Relaxed structures from a DFT study of an O vacancy in amorphous In-Zn oxide (In:Zn = 1:3)

They can include metastable forms and reference structures, such as a clean host or a free molecule. Learned potentials proposed many of the starting structures, and made any amorphous part.

A periodic cell (In18O80Zn54, charge +2), relaxed in r2SCAN:
152
Lattice="12.2725 0 0 0 12.2725 0 0 0 12.2725" pbc="T T T"
Zn 2.224 0.558 0.08
O 6.915 1.87 0.122
Zn 2.215 9.316 0.302
In 8.978 1.644 0.44
Zn 3.09 3.238 0.426
O 9.993 6.587 0.39
O 12.195 12.008 0.521
O 9.32 10.217 0.617
Zn 5.363 5.006 0.726
O 4.563 6.794 0.674
In 10.565 4.511 0.797
O 0.271 5.197 0.843
Zn 8.973 8.239 0.779
O 10.965 2.447 0.895
Zn 11.952 7.193 0.9
O 7.232 5.372 1.206
O 1.883 7.63 1.429
Zn 5.239 11.022 1.446
O 2.034 1.909 1.516
Zn 5.653 2.257 1.573
O 3.864 9.642 1.606
O 4.378 3.754 1.83
Zn 0.195 1.957 1.929
O 5.042 0.51 2.246
O 8.869 0.585 2.189
Zn 7.062 6.809 2.415
O 7.021 10.727 2.357
Zn 9.054 10.839 2.445
Zn 0.307 11.505 2.42
In 3.746 7.598 2.485
O 9.82 4.62 2.727
O 8.485 8.178 2.678
Zn 7.876 4.218 2.821
Zn 0.843 5.345 2.782
Zn 3.294 1.062 2.903
O 11.824 6.883 2.937
Zn 6.996 0.432 2.972
O 6.966 2.6 3.063
Zn 0.774 8.438 3.109
O 11.854 9.917 3.197
O 2.132 11.786 3.325
O 11.928 0.846 3.378
O 2.673 5.815 3.397
Zn 3.317 10.308 3.375
O 5.645 7.57 3.451
In 9.806 6.738 3.616
Zn 9.994 0.873 3.744
In 6.785 9.337 3.844
In 3.75 4.115 3.898
O 7.852 5.813 4.032
O 0.401 3.865 4.102
O 2.508 8.57 4.081
Zn 10.692 3.937 4.299
O 3.93 2.099 4.416
O 9.471 11.333 4.357
O 4.881 10.134 4.555
O 6.847 0.405 4.921
Zn 0.148 1.985 4.858
O 5.48 4.495 4.955
O 10.392 2.194 5.137
In 6.187 2.478 5.052
Zn 6.044 6.344 5.115
Zn 2.446 6.854 5.127
In 10.948 10.106 5.137
O 10.226 8.117 5.188
Zn 1.853 11.921 5.232
Zn 5.281 11.781 5.548
O 10.259 5.316 5.589
Zn 4.161 8.83 5.727
O 7.585 9.597 5.681
Zn 8.296 5.019 5.823
O 2.837 4.137 5.934
Zn 0.944 4.512 5.93
O 4.284 6.933 5.9
O 0.445 10.804 6.042
Zn 8.12 11.458 5.957
O 0.936 6.516 6.219
Zn 11.402 6.991 6.197
O 3.501 12.177 6.221
O 1.225 1.395 6.268
O 7.777 3.239 6.31
In 3.266 2.102 6.568
O 7.404 6.541 6.645
In 8.741 8.3 6.838
Zn 4.038 5.285 6.934
O 5.34 2.003 6.981
In 9.481 2.114 7.005
O 10.088 10.035 7.235
O 3.21 9.194 7.345
Zn 0.262 -0.001 7.41
Zn 1.307 9.633 7.363
O 5.907 11.272 7.426
O 8.467 0.363 7.529
Zn 10.489 5.002 7.645
O 0.085 4.344 7.674
Zn 6.577 3.273 7.935
O 10.262 6.96 7.856
O 11.213 1.197 8.135
In 3.829 11.166 8.063
Zn 6.356 0.699 8.21
O 5.488 4.828 8.21
Zn 0.936 6.221 8.302
O 9.429 3.643 8.425
O 1.719 11.35 8.397
O 2.895 6.061 8.544
O 2.648 2.825 8.576
O 0.556 8.364 8.553
O 7.481 8.462 8.557
In 6.838 6.439 8.69
Zn 11.08 9.296 8.707
In 0.527 2.61 8.806
Zn 6.588 10.147 8.834
In 3.577 8.023 9.106
In 9.658 12.021 9.186
O 6.85 2.071 9.489
O 4.753 9.723 9.548
O 4.483 0.241 9.571
Zn 3.18 1.632 9.947
In 4.099 4.893 9.87
Zn 10.328 6.686 9.886
O 11.45 11.039 9.882
O 5.181 6.901 9.966
O 8.119 10.796 10.006
Zn 9.914 3.087 10.146
O 8.406 6.219 10.08
O 12.219 6.197 10.11
Zn 8.449 8.682 10.209
Zn 1.099 11.494 10.188
O 10.337 8.616 10.413
O 1.217 1.17 10.517
Zn 0.59 8.032 10.499
O 11.83 3.296 10.565
O 9.868 1.129 10.854
O 2.532 8.04 10.934
Zn 4.238 10.921 10.946
Zn 7.085 3.27 10.973
Zn 5.67 0.97 11.131
O 5.574 4.363 11.206
Zn 0.665 4.752 11.188
Zn 11.784 1.406 11.54
O 2.623 4.727 11.466
Zn 5.685 7.675 11.645
O 2.432 11.033 11.618
O 3.869 1.703 11.769
O 8.951 3.753 11.765
Zn 8.219 5.714 11.87
O 7.354 8.508 11.888
In 11.103 10.382 11.857
Zn 7.566 10.574 11.919
O 5.845 11.387 11.912
Zn 2.696 6.552 12.208
O 0.159 8.857 12.24

A periodic cell (In18O80Zn54, charge +2), relaxed in HSE06:
152
Lattice="12.2725 0 0 0 12.2725 0 0 0 12.2725" pbc="T T T"
Zn 2.242 0.571 0.033
O 6.924 1.882 0.126
Zn 2.227 9.32 0.299
In 8.976 1.65 0.442
Zn 3.101 3.232 0.426
O 9.985 6.582 0.411
O 12.168 12.006 0.545
O 9.323 10.223 0.608
O 4.564 6.8 0.688
In 10.562 4.508 0.819
Zn 5.378 5.017 0.768
O 0.261 5.191 0.84
Zn 8.966 8.248 0.783
O 10.948 2.448 0.865
Zn 11.933 7.185 0.903
O 7.239 5.392 1.235
O 1.892 7.645 1.444
Zn 5.26 11.025 1.442
O 2.035 1.889 1.489
Zn 5.677 2.258 1.6
O 3.885 9.636 1.608
Zn 0.177 1.839 1.835
O 4.385 3.744 1.828
O 5.046 0.511 2.244
O 8.865 0.581 2.177
O 7.017 10.715 2.387
Zn 9.039 10.837 2.439
Zn 0.309 11.471 2.444
Zn 7.075 6.819 2.454
In 3.755 7.603 2.49
O 9.823 4.617 2.736
O 8.496 8.183 2.685
Zn 7.87 4.233 2.84
Zn 0.836 5.331 2.787
Zn 3.288 1.059 2.89
O 11.82 6.872 2.938
Zn 7 0.424 2.987
O 6.991 2.591 3.078
Zn 0.786 8.417 3.114
O 11.865 9.889 3.221
O 2.145 11.765 3.313
O 11.917 0.834 3.353
O 2.683 5.798 3.38
Zn 3.336 10.295 3.372
O 5.642 7.575 3.47
In 9.81 6.742 3.612
Zn 9.992 0.858 3.742
In 3.77 4.12 3.902
In 6.777 9.334 3.865
O 7.88 5.829 4.048
O 0.393 3.891 4.137
O 2.53 8.552 4.086
Zn 10.687 3.943 4.315
O 3.916 2.109 4.398
O 9.482 11.321 4.357
O 4.883 10.119 4.57
Zn 0.137 2.002 4.8
O 6.847 0.408 4.933
O 5.529 4.483 4.874
O 10.374 2.189 5.133
In 6.198 2.476 5.054
Zn 6.031 6.331 5.139
Zn 2.451 6.822 5.111
In 10.942 10.087 5.139
O 10.229 8.102 5.184
Zn 1.845 11.902 5.214
Zn 5.284 11.771 5.549
O 10.253 5.306 5.609
Zn 4.137 8.808 5.726
O 7.599 9.588 5.68
Zn 8.292 5.022 5.834
O 2.865 4.146 5.935
Zn 0.967 4.523 5.947
O 4.274 6.91 5.915
O 0.436 10.779 6.035
Zn 8.13 11.456 5.962
O 1.221 1.358 6.176
O 0.945 6.531 6.229
Zn 11.397 6.971 6.196
O 3.499 12.164 6.211
O 7.766 3.241 6.329
In 3.242 2.082 6.522
O 7.399 6.54 6.662
In 8.749 8.29 6.833
O 5.315 2.02 6.958
In 9.475 2.111 6.999
Zn 3.985 5.305 7.006
O 10.094 10.003 7.22
Zn 0.279 0.008 7.371
O 3.209 9.19 7.354
Zn 1.308 9.633 7.365
O 5.904 11.281 7.426
O 8.498 0.361 7.535
Zn 10.502 4.99 7.646
O 0.101 4.362 7.685
Zn 6.532 3.285 7.928
O 10.264 6.95 7.857
In 3.822 11.167 8.046
O 11.233 1.196 8.122
Zn 6.296 0.717 8.212
O 5.478 4.858 8.248
Zn 0.933 6.235 8.318
O 9.458 3.62 8.419
O 1.719 11.354 8.386
O 2.561 2.707 8.486
O 7.495 8.464 8.547
O 2.9 6.078 8.6
O 0.556 8.382 8.573
In 6.851 6.456 8.698
Zn 11.074 9.3 8.714
In 0.492 2.608 8.787
Zn 6.586 10.14 8.814
In 3.565 8.053 9.12
In 9.65 12.032 9.197
O 4.478 0.24 9.544
O 6.803 2.087 9.49
O 4.742 9.74 9.53
Zn 3.161 1.625 9.902
In 4.159 5.006 9.947
Zn 10.327 6.701 9.882
O 11.426 11.051 9.906
O 5.196 6.962 9.961
O 8.12 10.799 9.991
O 8.4 6.221 10.085
O 12.219 6.201 10.126
Zn 9.92 3.104 10.158
Zn 8.45 8.69 10.204
Zn 1.092 11.497 10.171
O 10.336 8.62 10.418
O 1.207 1.156 10.542
O 11.842 3.294 10.546
Zn 0.589 8.033 10.512
O 9.84 1.135 10.849
O 2.536 8.037 10.944
Zn 4.243 10.945 10.925
Zn 7.083 3.269 10.977
Zn 5.665 0.986 11.132
O 5.644 4.45 11.228
Zn 0.669 4.749 11.188
Zn 11.757 1.392 11.498
O 2.641 4.741 11.47
O 2.436 11.031 11.605
O 3.871 1.736 11.711
Zn 5.683 7.691 11.668
O 8.958 3.765 11.772
Zn 8.226 5.712 11.883
O 7.358 8.515 11.884
In 11.108 10.38 11.87
Zn 7.569 10.578 11.892
O 5.846 11.398 11.906
Zn 2.689 6.56 12.236
O 0.152 8.857 12.252

A periodic cell (In18O80Zn54), relaxed in r2SCAN:
152
Lattice="12.2725 0 0 0 12.2725 0 0 0 12.2725" pbc="T T T"
O 9.957 6.33 0.024
Zn 2.09 0.537 0.135
O 0.204 9.102 0.084
O 6.949 1.832 0.196
Zn 2.312 9.336 0.258
O 0.045 12.142 0.408
In 9.008 1.548 0.495
Zn 3.194 3.178 0.45
Zn 9.281 8.143 0.458
O 4.65 6.861 0.574
O 9.343 10.239 0.645
Zn 5.417 5.066 0.654
In 10.539 4.491 0.792
O 10.891 2.432 0.919
O 0.377 4.51 1.129
O 7.263 5.455 1.246
O 1.911 7.524 1.335
O 3.869 9.66 1.547
Zn 5.296 11.028 1.502
O 2.077 1.917 1.554
Zn 5.733 2.27 1.646
O 4.504 3.752 1.809
Zn 0.086 8.547 1.945
O 8.821 0.378 2.203
Zn 0.316 2.644 2.179
Zn 1.1 5.848 2.298
O 5.126 0.486 2.366
Zn 7.302 7.053 2.356
In 3.833 7.513 2.436
O 8.977 8.14 2.434
Zn 0.255 11.779 2.381
Zn 9.53 10.287 2.62
Zn 7.914 4.331 2.825
O 9.92 4.686 2.782
Zn 3.265 1.055 2.94
O 11.565 10.111 2.883
Zn 7.102 0.486 3.026
O 7.071 2.647 3.132
O 11.918 1.122 3.221
O 2.807 5.778 3.161
O 12.059 7.063 3.198
Zn 3.26 10.241 3.321
O 2.1 11.745 3.294
O 5.773 7.648 3.398
In 6.552 9.693 3.626
Zn 10.053 0.768 3.687
In 9.977 6.728 3.701
In 3.747 4.174 3.883
O 7.95 5.919 4.038
O 2.754 8.457 4.008
O 0.462 3.585 4.299
Zn 10.809 3.868 4.336
O 3.951 2.151 4.431
O 9.457 11.232 4.422
Zn 1.049 7.796 4.598
O 4.717 10.157 4.728
O 6.716 0.373 4.932
O 5.495 4.63 4.934
Zn 6.229 6.454 5.042
Zn 0.054 1.735 5.097
O 10.236 2.143 5.124
In 6.15 2.554 5.053
Zn 1.638 11.445 5.195
O 10.297 8.17 5.267
In 11.083 10.218 5.291
Zn 4.995 11.964 5.392
O 10.315 5.287 5.634
Zn 3.71 8.587 5.641
O 7.473 9.502 5.603
O 0.823 9.569 5.587
O 12.127 12.057 5.655
Zn 8.367 4.948 5.81
Zn 8.071 11.429 5.847
Zn 1.014 4.662 5.871
O 2.929 4.266 5.962
O 0.938 6.625 6.136
O 3.212 12.261 6.124
O 7.687 3.224 6.367
Zn 11.381 6.95 6.382
O 4.996 7.344 6.402
In 3.207 2.241 6.602
O 7.638 6.503 6.681
Zn 4.087 5.54 6.841
Zn 5.995 9.061 6.79
O 1.129 1.904 6.887
In 8.847 8.293 6.86
O 5.273 1.837 6.95
In 9.387 2.048 7.007
Zn 1.238 9.36 7.439
O 10.11 10.022 7.392
Zn 0.18 0.188 7.512
O 8.275 0.267 7.491
O 3.253 9.184 7.496
O 5.699 10.951 7.492
O 0.135 4.55 7.752
Zn 10.478 4.995 7.773
In 3.585 11.236 7.916
Zn 6.463 3.139 7.989
O 10.292 6.981 8.027
Zn 6.329 0.526 8.116
O 5.478 4.756 8.108
O 10.935 1.151 8.229
O 1.484 11.207 8.243
O 9.385 3.608 8.44
O 7.277 8.538 8.393
O 2.906 6.09 8.493
Zn 0.939 6.256 8.45
In 6.777 6.368 8.591
In 0.697 2.787 8.798
O 2.929 3.045 8.799
O 0.54 8.256 8.789
Zn 11.06 9.158 8.879
In 9.644 11.924 9.119
In 3.631 7.962 9.184
Zn 6.469 10.233 9.211
O 4.378 0.056 9.491
O 6.675 1.894 9.532
In 4.056 4.72 9.767
O 5.184 6.734 9.941
O 11.441 10.956 9.887
Zn 3.209 1.564 9.983
O 8.298 6.337 10.031
O 8.127 10.751 10.034
Zn 9.942 2.915 10.114
Zn 8.34 8.503 10.112
O 4.962 9.4 10.118
Zn 1.071 11.489 10.121
Zn 10.354 6.585 10.217
O 1.242 1.176 10.323
O 0.002 6.133 10.353
O 11.859 3.269 10.553
O 10.22 8.571 10.602
Zn 0.536 7.952 10.8
O 9.867 0.996 10.902
Zn 7.093 3.183 10.97
O 2.521 8.053 10.95
Zn 4.237 10.941 10.998
Zn 5.697 0.964 11.189
O 5.534 4.224 11.184
Zn 0.686 4.661 11.408
O 2.661 4.678 11.498
Zn 5.624 7.903 11.473
O 2.413 11.065 11.542
Zn 11.815 1.498 11.589
O 8.895 3.684 11.652
O 3.881 1.558 11.798
Zn 8.114 5.611 11.786
O 7.412 8.488 11.899
In 11.094 10.573 11.895
Zn 7.636 10.512 11.964
O 5.912 11.392 11.976
Zn 2.817 6.522 12.122

A periodic cell (In18O80Zn54), relaxed in HSE06:
152
Lattice="12.2725 0 0 0 12.2725 0 0 0 12.2725" pbc="T T T"
O 9.961 6.316 0.019
Zn 2.092 0.547 0.104
O 0.202 9.103 0.078
O 6.96 1.841 0.201
Zn 2.316 9.337 0.245
Zn 3.211 3.175 0.447
Zn 9.29 8.143 0.438
O 0.048 12.152 0.404
In 9.01 1.566 0.498
O 4.652 6.87 0.582
O 9.361 10.245 0.643
Zn 5.421 5.074 0.657
In 10.536 4.5 0.812
O 10.886 2.451 0.903
O 0.364 4.52 1.128
O 7.263 5.465 1.251
O 1.911 7.522 1.335
O 2.08 1.915 1.54
Zn 5.289 11.03 1.493
O 3.864 9.659 1.55
Zn 5.747 2.269 1.663
O 4.515 3.75 1.804
Zn 0.094 8.54 1.941
O 8.819 0.414 2.2
Zn 0.316 2.63 2.162
Zn 1.104 5.848 2.304
O 5.128 0.484 2.367
Zn 7.307 7.061 2.363
In 3.825 7.513 2.435
O 8.998 8.124 2.419
Zn 0.261 11.783 2.388
Zn 9.553 10.235 2.626
Zn 7.899 4.347 2.832
O 9.914 4.688 2.79
Zn 3.265 1.059 2.936
O 11.582 10.107 2.869
Zn 7.105 0.477 3.034
O 7.071 2.652 3.147
O 2.828 5.762 3.138
O 11.912 1.126 3.217
O 12.054 7.057 3.197
Zn 3.254 10.227 3.32
O 2.108 11.742 3.302
O 5.764 7.648 3.392
In 6.532 9.686 3.642
Zn 10.053 0.757 3.689
In 9.978 6.723 3.7
In 3.775 4.182 3.881
O 7.957 5.933 4.045
O 2.745 8.444 4.007
O 0.446 3.58 4.325
Zn 10.796 3.86 4.349
O 3.945 2.165 4.426
O 9.469 11.214 4.419
Zn 1.032 7.805 4.603
O 4.706 10.148 4.738
O 6.715 0.373 4.94
O 5.519 4.617 4.913
Zn 6.22 6.453 5.04
Zn 0.034 1.737 5.101
O 10.22 2.132 5.137
In 6.157 2.549 5.054
Zn 1.631 11.449 5.197
O 10.291 8.16 5.256
In 11.077 10.217 5.317
Zn 4.999 11.951 5.398
O 10.302 5.276 5.642
Zn 3.699 8.585 5.643
O 7.474 9.491 5.603
O 0.808 9.573 5.594
O 12.126 12.059 5.657
Zn 8.354 4.952 5.821
Zn 8.075 11.418 5.846
Zn 1.028 4.668 5.873
O 2.948 4.27 5.957
O 0.925 6.63 6.136
O 3.213 12.265 6.127
O 7.681 3.218 6.373
Zn 11.366 6.944 6.381
O 4.986 7.346 6.396
In 3.208 2.246 6.58
O 7.624 6.507 6.69
Zn 6.003 9.053 6.792
O 5.261 1.844 6.936
O 1.145 1.907 6.915
Zn 4.072 5.551 6.871
In 8.849 8.275 6.852
In 9.372 2.031 7.011
Zn 1.238 9.363 7.447
O 10.114 9.983 7.366
Zn 0.172 0.2 7.514
O 8.267 0.259 7.497
O 3.25 9.182 7.511
O 5.688 10.945 7.491
O 0.159 4.553 7.759
Zn 10.498 4.968 7.754
In 3.575 11.232 7.903
Zn 6.44 3.141 7.98
O 10.282 6.953 8.024
Zn 6.318 0.529 8.103
O 5.479 4.769 8.122
O 10.9 1.114 8.222
O 1.48 11.209 8.239
O 9.404 3.588 8.429
O 7.284 8.535 8.388
O 2.909 6.102 8.513
Zn 0.937 6.268 8.461
In 6.777 6.373 8.597
In 0.75 2.816 8.805
O 2.95 3.061 8.808
O 0.514 8.267 8.788
Zn 11.041 9.177 8.892
In 3.636 7.968 9.192
Zn 6.468 10.223 9.203
In 9.626 11.951 9.156
O 4.365 0.042 9.466
O 6.652 1.895 9.528
In 4.065 4.733 9.778
O 5.185 6.747 9.932
O 11.417 10.966 9.912
Zn 3.225 1.559 9.968
O 8.284 6.331 10.029
O 8.121 10.764 10.026
Zn 9.959 2.934 10.118
Zn 8.334 8.484 10.109
O 4.959 9.399 10.119
Zn 1.064 11.495 10.114
Zn 10.355 6.588 10.204
O 1.256 1.179 10.319
O 0.006 6.135 10.359
O 11.884 3.265 10.532
O 10.208 8.561 10.601
Zn 0.536 7.955 10.793
O 9.854 1.012 10.912
O 2.52 8.051 10.943
Zn 7.087 3.175 10.967
Zn 4.239 10.952 10.98
Zn 5.71 0.959 11.206
O 5.549 4.252 11.177
Zn 0.688 4.664 11.414
O 2.668 4.684 11.498
Zn 5.621 7.91 11.474
O 2.414 11.064 11.53
Zn 11.807 1.5 11.574
O 8.895 3.686 11.648
O 3.891 1.561 11.782
Zn 8.126 5.603 11.788
O 7.415 8.489 11.894
In 11.111 10.582 11.918
Zn 7.649 10.505 11.954
O 5.915 11.387 11.974
Zn 2.828 6.53 12.122

A periodic cell (In18O80Zn54), relaxed in r2SCAN:
152
Lattice="12.2725 0 0 0 12.2725 0 0 0 12.2725" pbc="T T T"
Zn 2.003 0.517 0.028
O 0.23 9.075 0.109
O 6.981 1.871 0.2
O 9.874 6.447 0.163
Zn 3.232 3.09 0.341
Zn 2.309 9.312 0.261
O 12.231 12.112 0.378
In 9.039 1.615 0.47
Zn 5.383 4.99 0.618
O 4.672 6.81 0.622
Zn 9.049 8.146 0.741
O 9.374 10.14 0.669
In 10.542 4.574 0.802
O 10.906 2.508 0.864
O 0.375 4.551 1.123
O 7.248 5.261 1.243
O 1.916 7.49 1.349
O 2.065 1.881 1.44
Zn 5.157 11.098 1.373
O 3.871 9.629 1.517
Zn 5.767 2.264 1.691
O 4.46 3.694 1.776
Zn 0.003 8.586 1.961
Zn 0.327 2.665 2.073
O 8.959 0.459 2.192
O 6.977 10.678 2.18
O 5.042 0.52 2.299
Zn 1.073 5.875 2.328
Zn 7.128 6.741 2.415
Zn 0.26 11.815 2.353
In 3.799 7.494 2.459
Zn 9.533 10.751 2.499
O 8.569 8.097 2.667
O 9.941 4.713 2.801
Zn 3.221 1.057 2.888
Zn 7.993 4.207 2.882
O 11.51 10.179 2.882
Zn 7.111 0.304 2.954
O 7.125 2.545 3.128
O 11.965 1.192 3.181
O 2.773 5.778 3.223
O 11.99 7.103 3.197
Zn 3.309 10.252 3.293
O 2.098 11.72 3.276
O 5.721 7.532 3.458
Zn 10.098 0.897 3.735
In 6.758 9.358 3.735
In 9.878 6.746 3.751
In 3.717 4.146 3.88
O 2.784 8.489 4.041
O 7.919 5.781 4.109
O 0.539 3.642 4.303
Zn 10.907 3.954 4.347
O 3.904 2.123 4.418
O 9.436 11.328 4.426
Zn 1.068 7.806 4.576
O 4.875 10.108 4.583
O 6.703 0.32 4.897
O 5.511 4.548 4.863
In 6.169 2.493 5.017
Zn 0.135 1.776 5.053
O 10.304 2.237 5.141
Zn 6.214 6.345 5.163
In 11.062 10.229 5.214
Zn 1.641 11.416 5.195
O 10.254 8.191 5.273
Zn 4.978 11.902 5.317
O 10.328 5.327 5.647
Zn 3.799 8.664 5.644
O 0.788 9.557 5.551
O 12.116 12.077 5.562
O 7.485 9.516 5.704
Zn 8.088 11.457 5.847
Zn 1.064 4.689 5.896
Zn 8.399 4.916 5.896
O 2.97 4.266 5.99
O 0.954 6.648 6.127
O 3.247 12.172 6.108
Zn 11.398 6.992 6.35
O 7.688 3.183 6.376
O 5.016 7.366 6.452
In 3.224 2.209 6.572
O 7.658 6.495 6.738
O 1.153 1.884 6.85
O 5.293 1.825 6.918
Zn 4.044 5.586 6.885
In 8.87 8.301 6.939
Zn 5.995 9.128 6.947
In 9.444 2.096 7.013
Zn 0.11 0.172 7.431
Zn 1.308 9.338 7.382
O 10.124 10.048 7.369
O 8.352 0.291 7.474
O 3.342 9.298 7.508
O 5.717 11.015 7.673
O 0.178 4.546 7.767
Zn 10.536 5.043 7.797
Zn 6.456 0.548 7.991
Zn 6.412 3.151 7.959
O 10.343 7.015 8.026
O 5.485 4.788 8.106
O 1.363 11.169 8.14
In 3.545 11.423 8.081
O 10.958 1.191 8.235
O 9.399 3.671 8.428
O 2.895 6.095 8.511
Zn 0.924 6.265 8.469
O 7.295 8.571 8.466
In 6.781 6.406 8.652
In 0.741 2.746 8.778
O 2.973 2.96 8.791
O 0.618 8.255 8.785
Zn 11.134 9.182 8.809
In 3.62 7.987 9.175
In 9.641 11.947 9.15
Zn 6.493 10.274 9.374
O 6.591 1.848 9.508
In 4.043 4.677 9.748
Zn 3.244 1.284 9.771
O 11.418 10.986 9.867
O 5.16 6.734 9.964
Zn 1.045 11.45 10.029
Zn 9.994 2.984 10.093
O 8.316 6.392 10.082
Zn 8.391 8.607 10.22
O 4.94 9.393 10.166
O 8.168 10.771 10.171
O 1.248 1.125 10.297
Zn 10.331 6.645 10.28
O 12.222 6.128 10.393
O 11.911 3.247 10.525
O 10.305 8.619 10.525
Zn 0.549 7.935 10.804
O 9.846 1.07 10.86
Zn 7.132 3.185 10.92
Zn 4.144 10.995 10.857
O 2.531 8.015 10.965
O 5.542 4.18 11.141
Zn 5.726 1.025 11.215
Zn 0.699 4.642 11.398
Zn 11.793 1.465 11.54
O 2.671 4.657 11.478
Zn 5.575 7.905 11.504
O 2.354 11.027 11.499
O 3.857 1.496 11.591
O 8.917 3.742 11.608
Zn 8.098 5.631 11.811
In 11.073 10.461 11.835
O 5.816 11.438 11.81
O 7.36 8.504 11.941
Zn 2.83 6.49 12.14
Zn 7.539 10.512 12.195

A periodic cell (In18O80Zn54), relaxed in HSE06:
152
Lattice="12.2725 0 0 0 12.2725 0 0 0 12.2725" pbc="T T T"
Zn 2.01 0.519 0.013
O 9.888 6.426 0.141
O 0.221 9.076 0.117
O 6.992 1.869 0.208
Zn 3.247 3.085 0.343
Zn 2.316 9.305 0.264
O 12.238 12.12 0.377
In 9.043 1.623 0.48
Zn 5.393 4.996 0.624
O 4.684 6.82 0.621
O 9.375 10.165 0.636
Zn 9.072 8.154 0.7
O 10.899 2.522 0.85
In 10.54 4.578 0.821
O 0.363 4.558 1.122
O 7.25 5.282 1.248
O 1.936 7.495 1.337
O 2.071 1.878 1.434
Zn 5.221 11.08 1.394
O 3.895 9.632 1.528
Zn 5.777 2.254 1.708
O 4.477 3.687 1.77
Zn 12.241 8.604 1.97
Zn 0.328 2.651 2.056
O 8.952 0.474 2.194
O 5.056 0.507 2.308
Zn 1.084 5.891 2.311
O 7.018 10.669 2.266
Zn 7.162 6.778 2.411
Zn 0.246 11.821 2.364
In 3.801 7.491 2.45
Zn 9.458 10.736 2.497
O 8.636 8.074 2.622
O 9.933 4.715 2.806
Zn 3.229 1.048 2.886
Zn 7.967 4.229 2.883
O 11.481 10.193 2.878
Zn 7.117 0.313 2.991
O 11.955 1.202 3.182
O 7.122 2.553 3.151
O 2.799 5.759 3.183
O 11.995 7.106 3.186
Zn 3.298 10.238 3.289
O 2.098 11.715 3.28
O 5.726 7.543 3.444
Zn 10.1 0.88 3.746
In 9.886 6.742 3.742
In 6.696 9.368 3.782
In 3.737 4.15 3.876
O 2.78 8.472 4.031
O 7.922 5.8 4.113
O 0.516 3.639 4.335
O 3.895 2.136 4.412
Zn 10.887 3.943 4.358
O 9.435 11.325 4.437
Zn 1.058 7.811 4.578
O 4.844 10.107 4.617
O 6.698 0.326 4.928
O 5.52 4.54 4.853
In 6.169 2.494 5.028
Zn 0.113 1.783 5.063
O 10.282 2.227 5.157
Zn 6.208 6.343 5.153
In 11.055 10.226 5.209
Zn 1.632 11.425 5.196
O 10.253 8.178 5.258
Zn 4.985 11.889 5.371
O 0.777 9.562 5.549
O 12.111 12.079 5.561
O 10.316 5.317 5.653
Zn 3.765 8.654 5.651
O 7.486 9.501 5.703
Zn 1.074 4.696 5.9
Zn 8.387 4.92 5.898
Zn 8.095 11.448 5.861
O 2.983 4.266 5.984
O 0.945 6.654 6.125
O 3.236 12.182 6.122
Zn 11.386 6.984 6.347
O 7.678 3.182 6.387
O 5.004 7.367 6.434
In 3.216 2.212 6.554
O 7.643 6.497 6.743
O 5.274 1.832 6.912
O 1.158 1.889 6.878
Zn 4.036 5.585 6.907
In 8.876 8.279 6.923
Zn 5.998 9.103 6.938
In 9.426 2.083 7.019
O 10.128 10.009 7.335
Zn 0.101 0.182 7.431
Zn 1.297 9.345 7.386
O 8.342 0.289 7.489
O 3.329 9.291 7.522
O 5.706 11.01 7.642
O 0.198 4.553 7.776
Zn 10.553 5.019 7.779
Zn 6.442 0.549 7.986
Zn 6.389 3.149 7.957
O 10.333 6.992 8.021
O 5.485 4.796 8.12
O 1.354 11.173 8.141
In 3.531 11.418 8.08
O 10.924 1.161 8.23
O 9.418 3.652 8.42
O 2.901 6.105 8.528
Zn 0.927 6.277 8.482
O 7.3 8.56 8.45
In 6.784 6.401 8.652
In 0.781 2.774 8.785
O 2.984 2.979 8.799
O 0.593 8.267 8.784
Zn 11.113 9.196 8.817
In 3.623 7.994 9.182
In 9.634 11.973 9.173
Zn 6.488 10.256 9.33
O 6.572 1.845 9.508
Zn 3.249 1.3 9.772
In 4.051 4.689 9.757
O 5.164 6.749 9.947
O 11.401 10.993 9.886
Zn 1.042 11.458 10.027
Zn 10.004 2.992 10.099
O 8.308 6.381 10.071
O 8.159 10.778 10.12
Zn 8.393 8.575 10.19
O 4.944 9.397 10.156
O 1.253 1.129 10.297
Zn 10.34 6.647 10.271
O 12.236 6.132 10.398
O 11.928 3.246 10.508
O 10.297 8.615 10.527
Zn 0.55 7.944 10.803
O 9.835 1.073 10.877
Zn 7.122 3.172 10.926
Zn 4.154 10.98 10.884
O 2.533 8.021 10.956
O 5.556 4.21 11.134
Zn 5.739 1.012 11.232
Zn 0.702 4.645 11.402
Zn 11.786 1.465 11.526
O 2.68 4.66 11.478
Zn 5.585 7.907 11.495
O 2.358 11.019 11.5
O 3.871 1.489 11.588
O 8.912 3.735 11.606
Zn 8.115 5.617 11.808
O 5.836 11.424 11.824
O 7.374 8.506 11.914
In 11.091 10.478 11.851
Zn 2.854 6.499 12.13
Zn 7.577 10.513 12.094
